Relaxed point defects in Tl2BaF8 (C2/m)

Each is one defect in a periodic cell, named by the atoms that it adds and removes. Nearby atoms may have rearranged, and its site needn't be the most stable one. Unless it was free, the lattice is the bulk crystal's, which may come from another functional.

Zn in place of one Tl atom (Ba6F48Tl11Zn, charge -1), loosely relaxed in r2SCAN:
66
Lattice="2.0635 5.2358 8.3846 -2.0635 5.2358 -8.3846 -10.3751 5.2358 0.0662" pbc="T T T"
Ba -2.386 5.284 -6.35
F -5.879 7.778 -6.254
F -9.314 7.949 -6.186
F -10.202 10.449 -5.278
F -4.005 6.686 -4.514
F -7.477 9.035 -4.39
Tl -2.754 8.633 -4.291
Tl -6.219 7.077 -4.163
F -1.511 6.679 -3.963
Tl -9.686 8.635 -4.03
F -1.534 3.795 -3.93
F -4.963 9.035 -3.937
F -8.433 6.69 -3.801
F -5.632 5.251 -2.986
F -9.106 10.507 -2.907
Ba -3.048 5.22 -2.058
F -6.552 7.782 -2.072
F -3.121 7.948 -2.138
Ba -6.56 10.475 -2.034
F -10.026 13.006 -2.029
F -10.099 8.013 -1.921
F -7.454 5.206 -1.159
F -0.54 5.205 -1.159
F -3.992 10.485 -1.173
F -1.253 1.36 -0.259
F -4.761 6.706 -0.253
F -1.253 8.975 -0.259
F -4.683 3.823 -0.21
F -8.232 8.986 -0.187
F -8.113 11.902 -0.193
Tl -3.376 1.85 0.028
Tl -0.001 6.995 -0.004
Tl -7 7.091 0.031
Tl -3.477 8.633 -0.011
Zn -10.368 8.713 0.067
Tl -6.898 13.874 0.072
F -2.129 3.736 0.234
F -9.135 6.629 0.314
F -2.263 6.661 0.259
F -5.689 9.057 0.276
F -5.615 11.942 0.311
F -9.123 14.217 0.318
F -6.385 5.256 1.232
F -9.835 10.434 1.217
F -2.928 10.434 1.224
F -0.288 2.774 1.987
Ba -3.816 5.235 2.092
F -0.342 7.769 2.088
F -3.839 7.945 2.111
Ba -7.326 10.457 2.119
F -7.209 7.764 2.176
F -1.27 5.272 2.967
F -4.748 10.49 3.047
F -1.959 9.031 3.907
F -5.394 6.677 3.98
F -8.844 9.032 3.992
F -8.863 11.916 4.024
Tl -0.711 7.076 4.183
Tl -4.157 8.649 4.221
Tl -7.603 7.075 4.26
F -2.922 6.677 4.463
F -6.355 9.03 4.531
F -0.175 5.216 5.337
F -1.119 7.762 6.265
F -4.475 7.95 6.335
Ba -7.992 10.519 6.408

Zn in place of one Tl atom (Ba6F48Tl11Zn, charge +1, atomic moments summing to 1.9 μB), loosely relaxed in r2SCAN:
66
Lattice="2.0635 5.2358 8.3846 -2.0635 5.2358 -8.3846 -10.3751 5.2358 0.0662" pbc="T T T"
Ba -2.389 5.28 -6.299
F -5.813 7.804 -6.272
F -9.324 7.937 -6.229
F -10.132 10.458 -5.199
F -4.001 6.702 -4.463
Tl -2.763 8.622 -4.253
F -7.543 9.076 -4.314
Tl -6.223 7.103 -4.158
Tl -9.716 8.567 -4.087
F -4.984 9.059 -3.955
F -1.519 3.786 -3.92
F -8.435 6.679 -3.863
F -1.495 6.686 -3.936
F -5.666 5.274 -2.995
F -9.262 10.492 -2.706
Ba -3.115 5.225 -2.115
F -3.128 7.943 -2.104
F -6.616 7.786 -2.045
Ba -6.533 10.494 -2.034
F -10.024 13.034 -2.037
F -10.069 7.96 -1.942
F -10.703 10.46 -1.323
F -7.439 5.2 -1.153
F -4.007 10.454 -1.149
F -1.319 1.296 -0.225
F -4.539 3.811 -0.174
F -4.703 6.705 -0.225
F -1.28 9.012 -0.231
F -8.201 11.892 -0.168
F -8.339 9.055 -0.101
Tl -3.406 1.833 0.021
F -1.854 3.766 0.009
Tl -6.969 7.048 0.035
Tl -3.497 8.623 -0.004
Zn -10.286 8.567 0.077
Tl -10.355 12.395 0.076
Tl -6.873 13.882 0.06
F -2.128 6.587 0.176
F -9.131 6.671 0.299
F -5.78 9.029 0.254
F -5.653 11.968 0.289
F -9.111 14.285 0.333
F -6.366 5.218 1.236
F -10.003 10.389 1.169
F -2.955 10.421 1.262
F -0.287 2.724 2.042
Ba -3.829 5.259 2.123
F -7.238 7.748 2.141
F -0.326 7.762 2.115
F -3.867 7.942 2.105
Ba -7.289 10.469 2.144
F -1.212 5.263 2.898
F -4.719 10.523 3.009
F -1.967 9.028 3.928
F -8.856 9.06 3.985
F -8.882 11.89 4.01
F -5.479 6.642 4.086
Tl -7.638 7.141 4.234
Tl -0.722 7.077 4.205
Tl -4.16 8.662 4.221
F -2.938 6.668 4.414
F -6.338 9.058 4.49
F -0.224 5.215 5.333
F -1.115 7.736 6.278
F -4.441 7.966 6.347
Ba -7.992 10.514 6.385

Zn in place of one Tl atom (Ba6F48Tl11Zn, charge +3, atomic moments summing to 3.8 μB), loosely relaxed in r2SCAN:
66
Lattice="2.0635 5.2358 8.3846 -2.0635 5.2358 -8.3846 -10.3751 5.2358 0.0662" pbc="T T T"
Ba -2.309 5.253 -6.251
F -5.831 7.825 -6.265
F -9.338 7.967 -6.217
F -10.081 10.47 -5.166
F -4.01 6.7 -4.47
Tl -2.724 8.582 -4.251
F -7.523 9.113 -4.271
Tl -6.182 7.191 -4.144
Tl -9.676 8.581 -4.078
F -8.339 6.663 -3.956
F -1.483 6.693 -3.953
F -4.898 9.11 -4.015
F -1.486 3.799 -3.896
F -5.746 5.277 -3.066
F -9.281 10.497 -2.652
Ba -3.118 5.228 -2.129
F -3.132 7.94 -2.122
F -10.005 13.076 -2.059
F -6.619 7.809 -2.037
Ba -6.507 10.502 -2.008
F -10.119 7.973 -1.886
F -10.657 10.517 -1.279
F -7.434 5.22 -1.197
F -3.939 10.44 -1.043
F -4.579 3.845 -0.175
F -4.738 6.662 -0.248
F -1.432 1.188 -0.106
F -1.379 9.036 -0.13
F -8.253 11.884 -0.109
Tl -3.467 1.896 0.011
F -1.822 3.673 -0.004
Tl -6.991 7.064 0.036
Tl -0.015 7.195 -0.013
Tl -3.553 8.538 -0.021
F -8.435 9.027 -0.019
Zn -10.31 8.429 0.086
Tl -6.902 13.88 0.069
F -2.132 6.564 0.153
F -9.179 6.624 0.25
F -5.781 9.021 0.257
F -5.669 11.968 0.299
F -9.134 14.309 0.284
F -6.433 5.231 1.217
F 0.258 5.185 1.24
F -3.102 10.46 1.48
F -0.262 2.725 1.977
Ba -3.899 5.263 2.117
F -7.244 7.74 2.138
F -0.279 7.772 2.119
F -3.856 7.931 2.093
Ba -7.299 10.481 2.135
F -1.069 5.241 2.696
F -4.53 10.498 2.818
F -1.963 9.039 3.933
F -8.85 9.064 3.981
F -5.442 6.636 4.125
F -8.838 11.911 4.068
Tl -0.673 7.126 4.199
Tl -7.602 7.153 4.236
Tl -4.114 8.574 4.239
F -2.85 6.618 4.336
F -6.254 9.095 4.376
F -0.292 5.226 5.246
F -1.169 7.742 6.268
F -4.427 7.963 6.365
Ba -8.016 10.51 6.367

Zn in place of one Tl atom (Ba6F48Tl11Zn, atomic moments summing to 0.9 μB), loosely relaxed in r2SCAN:
66
Lattice="2.0635 5.2358 8.3846 -2.0635 5.2358 -8.3846 -10.3751 5.2358 0.0662" pbc="T T T"
Ba -2.391 5.274 -6.341
F -5.838 7.793 -6.27
F -9.306 7.949 -6.19
F -10.187 10.449 -5.271
F -4.008 6.692 -4.505
F -7.484 9.051 -4.367
Tl -2.75 8.624 -4.281
Tl -6.219 7.092 -4.162
F -1.511 6.677 -3.966
Tl -9.69 8.624 -4.043
F -4.956 9.052 -3.96
F -1.527 3.796 -3.92
F -8.431 6.693 -3.815
F -5.647 5.268 -2.981
F -9.156 10.507 -2.868
Ba -3.076 5.23 -2.094
F -6.599 7.796 -2.055
F -3.13 7.948 -2.134
Ba -6.555 10.498 -2.054
F -10.044 12.998 -2.034
F -10.096 8.008 -1.912
F -7.441 5.199 -1.153
F -0.48 5.178 -1.17
F -4.011 10.47 -1.178
F -1.266 8.989 -0.252
F -1.261 1.359 -0.247
F -4.623 3.812 -0.185
F -4.745 6.706 -0.249
F -8.152 11.884 -0.17
F -8.334 9.005 -0.108
Tl -3.39 1.824 0.02
Tl -6.987 7.065 0.038
Tl -0.001 7.054 -0.002
Tl -3.492 8.632 -0.016
Zn -10.363 8.657 0.065
Tl -6.886 13.871 0.076
F -2.024 3.747 0.162
F -2.225 6.643 0.235
F -5.752 9.048 0.247
F -9.127 6.625 0.301
F -5.632 11.942 0.307
F -9.113 14.231 0.313
F -6.369 5.239 1.236
F -9.895 10.404 1.233
F -2.942 10.43 1.217
F -0.28 2.769 1.976
Ba -3.826 5.259 2.111
F -0.326 7.763 2.094
F -3.862 7.957 2.101
F -7.206 7.758 2.163
Ba -7.288 10.468 2.162
F -1.217 5.272 2.923
F -4.727 10.505 3.042
F -1.958 9.034 3.919
F -5.404 6.673 4.016
F -8.849 9.033 3.984
F -8.864 11.914 4.027
Tl -7.61 7.084 4.248
Tl -0.705 7.085 4.195
Tl -4.156 8.66 4.222
F -2.912 6.673 4.426
F -6.355 9.034 4.522
F -0.192 5.215 5.33
F -1.118 7.757 6.279
F -4.453 7.96 6.345
Ba -7.991 10.508 6.399

Zn in place of one Tl atom (Ba6F48Tl11Zn, charge +2, atomic moments summing to 0.9 μB), loosely relaxed in r2SCAN:
66
Lattice="2.0635 5.2358 8.3846 -2.0635 5.2358 -8.3846 -10.3751 5.2358 0.0662" pbc="T T T"
Ba -2.325 5.258 -6.252
F -5.848 7.826 -6.252
F -9.342 7.977 -6.222
F -10.089 10.459 -5.153
F -4.006 6.681 -4.452
Tl -2.726 8.579 -4.255
F -7.516 9.104 -4.274
Tl -6.169 7.165 -4.135
Tl -9.669 8.565 -4.066
F -8.318 6.633 -3.988
F -4.91 9.1 -3.995
F -1.5 3.783 -3.911
F -1.468 6.675 -3.915
F -5.725 5.255 -3.086
F -9.255 10.518 -2.638
Ba -3.104 5.214 -2.107
F -3.126 7.938 -2.125
F -9.996 13.087 -2.053
F -6.61 7.806 -2.034
F -10.048 7.938 -1.98
Ba -6.513 10.497 -1.988
F -10.664 10.505 -1.297
F -7.466 5.234 -1.16
F -3.941 10.465 -1.026
F -4.611 3.862 -0.19
F -4.734 6.675 -0.249
F -1.429 1.175 -0.106
F -1.379 9.028 -0.139
F -8.255 11.903 -0.11
Tl -3.433 1.946 0.005
F -1.905 3.721 -0.016
Tl -7.025 7.085 0.034
Tl -0.02 7.182 -0.019
Tl -3.546 8.556 -0.027
F -8.39 9.075 -0.032
Zn -10.333 8.437 0.091
Tl -6.916 13.912 0.064
F -2.13 6.569 0.162
F -9.207 6.655 0.283
F -5.759 9.023 0.272
F -5.665 11.999 0.295
F -9.16 14.313 0.301
F 0.28 5.138 1.238
F -6.414 5.259 1.233
F -3.08 10.476 1.492
F -0.31 2.694 2.068
Ba -3.864 5.254 2.101
F -7.251 7.743 2.146
F -0.28 7.764 2.105
F -3.846 7.923 2.091
Ba -7.305 10.475 2.121
F -1.082 5.257 2.709
F -4.54 10.486 2.786
F -1.955 9.023 3.9
F -8.827 9.058 3.997
F -8.841 11.885 4.023
F -5.444 6.628 4.115
Tl -7.6 7.15 4.245
Tl -0.672 7.109 4.182
Tl -4.105 8.575 4.24
F -2.864 6.613 4.339
F -6.242 9.092 4.371
F -0.286 5.216 5.252
F -1.186 7.739 6.233
F -4.455 7.956 6.363
Ba -8.017 10.521 6.374
